Relaxed structures: InRhF6

In InRhF6, every In atom was replaced by Al, Ga, Lu or Tl. Each began in the structure of InRhF6, and the atoms and the lattice relaxed within its symmetry.

InRhF6 (R-3), relaxed in WC (GPAW):
{"group": "R-3", "cell": {"a": 5.109, "c": 14.125}, "sites": [["F", "18f", 0.0104, 0.6894, 0.5818], ["In", "3a", 0, 0, 0], ["Rh", "3b", 0, 0, 0.5]]}

InRhF6 (R-3), relaxed in r2SCAN+SOC (our DFT code):
{"group": "R-3", "cell": {"a": 5.057, "c": 14.166}, "sites": [["F", "18f", 0.007, 0.6859, 0.5817], ["In", "3a", 0, 0, 0], ["Rh", "3b", 0, 0, 0.5]]}

InRhF6 (R-3), relaxed in r2SCAN0 (our DFT code):
{"group": "R-3", "cell": {"a": 5.079, "c": 14.061}, "sites": [["F", "18f", 0.0116, 0.3624, 0.2482], ["In", "3a", 0, 0, 0], ["Rh", "3b", 0, 0, 0.5]]}

InRhF6 (R-3), relaxed in rev-vdW-DF2 (CP2K):
{"group": "R-3", "cell": {"a": 5.02, "c": 14.261}, "sites": [["F", "18f", 0.0039, 0.6545, 0.0852], ["In", "3a", 0, 0, 0], ["Rh", "3b", 0, 0, 0.5]]}

AlRhF6 (R-3), relaxed in WC (GPAW):
{"group": "R-3", "cell": {"a": 4.903, "c": 13.128}, "sites": [["Al", "3a", 0, 0, 0], ["F", "18f", 0.0168, 0.642, 0.7461], ["Rh", "3b", 0, 0, 0.5]]}

AlRhF6 (R-3), relaxed in r2SCAN+SOC (our DFT code):
{"group": "R-3", "cell": {"a": 4.852, "c": 13.094}, "sites": [["Al", "3a", 0, 0, 0], ["F", "18f", 0.0182, 0.373, 0.7459], ["Rh", "3b", 0, 0, 0.5]]}

AlRhF6 (R-3), relaxed in r2SCAN0 (our DFT code):
{"group": "R-3", "cell": {"a": 4.85, "c": 13.002}, "sites": [["Al", "3a", 0, 0, 0], ["F", "18f", 0.0174, 0.3799, 0.7461], ["Rh", "3b", 0, 0, 0.5]]}

AlRhF6 (R-3), relaxed in rev-vdW-DF2 (CP2K):
{"group": "R-3", "cell": {"a": 4.832, "c": 13.19}, "sites": [["Al", "3a", 0, 0, 0], ["F", "18f", 0.0087, 0.3147, 0.0793], ["Rh", "3b", 0, 0, 0.5]]}

GaRhF6 (R-3), relaxed in PBEsol (our DFT code):
{"group": "R-3", "cell": {"a": 4.93, "c": 13.343}, "sites": [["F", "18f", 0.0067, 0.6466, 0.7481], ["Ga", "3a", 0, 0, 0], ["Rh", "3b", 0, 0, 0.5]]}

GaRhF6 (R-3), relaxed in WC (GPAW):
{"group": "R-3", "cell": {"a": 4.94, "c": 13.468}, "sites": [["F", "18f", 0.0055, 0.3542, 0.7483], ["Ga", "3a", 0, 0, 0], ["Rh", "3b", 0, 0, 0.5]]}

GaRhF6 (R-3), relaxed in r2SCAN+SOC (our DFT code):
{"group": "R-3", "cell": {"a": 4.901, "c": 13.393}, "sites": [["F", "18f", 0.0091, 0.6497, 0.7478], ["Ga", "3a", 0, 0, 0], ["Rh", "3b", 0, 0, 0.5]]}

GaRhF6 (R-3), relaxed in r2SCAN0 (our DFT code):
{"group": "R-3", "cell": {"a": 4.902, "c": 13.303}, "sites": [["F", "18f", 0.0088, 0.6418, 0.7479], ["Ga", "3a", 0, 0, 0], ["Rh", "3b", 0, 0, 0.5]]}

GaRhF6 (R-3), relaxed in HSE06 (our DFT code):
{"group": "R-3", "cell": {"a": 5.018, "c": 13.341}, "sites": [["F", "18f", 0.0075, 0.6304, 0.7482], ["Ga", "3a", 0, 0, 0], ["Rh", "3b", 0, 0, 0.5]]}

GaRhF6 (R-3), relaxed in rev-vdW-DF2 (CP2K):
{"group": "R-3", "cell": {"a": 4.882, "c": 13.514}, "sites": [["F", "18f", 0.0032, 0.3259, 0.0815], ["Ga", "3a", 0, 0, 0], ["Rh", "3b", 0, 0, 0.5]]}

LuRhF6 (R-3), relaxed in WC (GPAW):
{"group": "R-3", "cell": {"a": 5.381, "c": 14.301}, "sites": [["F", "18f", 0.0154, 0.3902, 0.2475], ["Lu", "3a", 0, 0, 0], ["Rh", "3b", 0, 0, 0.5]]}

LuRhF6 (R-3), relaxed in r2SCAN+SOC (our DFT code):
{"group": "R-3", "cell": {"a": 5.238, "c": 14.411}, "sites": [["F", "18f", 0.0166, 0.643, 0.2473], ["Lu", "3a", 0, 0, 0], ["Rh", "3b", 0, 0, 0.5]]}

LuRhF6 (R-3), relaxed in r2SCAN0 (our DFT code):
{"group": "R-3", "cell": {"a": 5.335, "c": 14.272}, "sites": [["F", "18f", 0.017, 0.6257, 0.2468], ["Lu", "3a", 0, 0, 0], ["Rh", "3b", 0, 0, 0.5]]}

LuRhF6 (R-3), relaxed in rev-vdW-DF2 (CP2K):
{"group": "R-3", "cell": {"a": 5.126, "c": 14.434}, "sites": [["F", "18f", 0.0004, 0.6849, 0.4188], ["Lu", "3a", 0, 0, 0], ["Rh", "3b", 0, 0, 0.5]]}

TlRhF6 (R-3), relaxed in PBEsol (our DFT code):
{"group": "R-3", "cell": {"a": 5.115, "c": 14.54}, "sites": [["F", "18f", 0.0142, 0.3165, 0.4214], ["Rh", "3b", 0, 0, 0.5], ["Tl", "3a", 0, 0, 0]]}

TlRhF6 (R-3), relaxed in WC (GPAW):
{"group": "R-3", "cell": {"a": 5.128, "c": 14.538}, "sites": [["F", "18f", 0.011, 0.3171, 0.4207], ["Rh", "3b", 0, 0, 0.5], ["Tl", "3a", 0, 0, 0]]}

TlRhF6 (R-3), relaxed in r2SCAN+SOC (our DFT code):
{"group": "R-3", "cell": {"a": 5.08, "c": 14.516}, "sites": [["F", "18f", 0.012, 0.6915, 0.4204], ["Rh", "3b", 0, 0, 0.5], ["Tl", "3a", 0, 0, 0]]}

TlRhF6 (R-3), relaxed in r2SCAN0 (our DFT code):
{"group": "R-3", "cell": {"a": 5.096, "c": 14.379}, "sites": [["F", "18f", 0.0007, 0.6886, 0.5798], ["Rh", "3b", 0, 0, 0.5], ["Tl", "3a", 0, 0, 0]]}

TlRhF6 (R-3), relaxed in HSE06 (our DFT code):
{"group": "R-3", "cell": {"a": 5.241, "c": 14.336}, "sites": [["F", "18f", 0.0129, 0.7009, 0.5797], ["Rh", "3b", 0, 0, 0.5], ["Tl", "3a", 0, 0, 0]]}

TlRhF6 (R-3), relaxed in rev-vdW-DF2 (CP2K):
{"group": "R-3", "cell": {"a": 5.076, "c": 14.739}, "sites": [["F", "18f", 0.0021, 0.6318, 0.0883], ["Rh", "3b", 0, 0, 0.5], ["Tl", "3a", 0, 0, 0]]}

GaRhF6 (R-3), held on the lattice of InRhF6, relaxed in r2SCAN (our DFT code):
{"group": "R-3", "cell": {"a": 5.056, "c": 14.162}, "sites": [["F", "18f", 0.0062, 0.3921, 0.7471], ["Ga", "3a", 0, 0, 0], ["Rh", "3b", 0, 0, 0.5]]}

GaRhF6 (R-3), held on the lattice of InRhF6, relaxed in PBEsol (our DFT code):
{"group": "R-3", "cell": {"a": 5.091, "c": 14.074}, "sites": [["F", "18f", 0.0045, 0.3931, 0.7475], ["Ga", "3a", 0, 0, 0], ["Rh", "3b", 0, 0, 0.5]]}

GaRhF6 (R-3), held on the lattice of InRhF6, relaxed in WC (GPAW):
{"group": "R-3", "cell": {"a": 5.109, "c": 14.124}, "sites": [["F", "18f", 0.0039, 0.387, 0.7478], ["Ga", "3a", 0, 0, 0], ["Rh", "3b", 0, 0, 0.5]]}

GaRhF6 (R-3), held on the lattice of InRhF6, relaxed in r2SCAN+SOC (our DFT code):
{"group": "R-3", "cell": {"a": 5.057, "c": 14.167}, "sites": [["F", "18f", 0.0063, 0.6141, 0.747], ["Ga", "3a", 0, 0, 0], ["Rh", "3b", 0, 0, 0.5]]}

GaRhF6 (R-3), held on the lattice of InRhF6, relaxed in r2SCAN0 (our DFT code):
{"group": "R-3", "cell": {"a": 5.079, "c": 14.061}, "sites": [["F", "18f", 0.0059, 0.5998, 0.7472], ["Ga", "3a", 0, 0, 0], ["Rh", "3b", 0, 0, 0.5]]}

GaRhF6 (R-3), held on the lattice of InRhF6, relaxed in HSE06 (our DFT code):
{"group": "R-3", "cell": {"a": 5.232, "c": 14.029}, "sites": [["F", "18f", 0.0055, 0.5827, 0.7476], ["Ga", "3a", 0, 0, 0], ["Rh", "3b", 0, 0, 0.5]]}

GaRhF6 (R-3), held on the lattice of InRhF6, relaxed in rev-vdW-DF2 (CP2K):
{"group": "R-3", "cell": {"a": 5.022, "c": 14.262}, "sites": [["F", "18f", 0.0051, 0.3697, 0.7479], ["Ga", "3a", 0, 0, 0], ["Rh", "3b", 0, 0, 0.5]]}
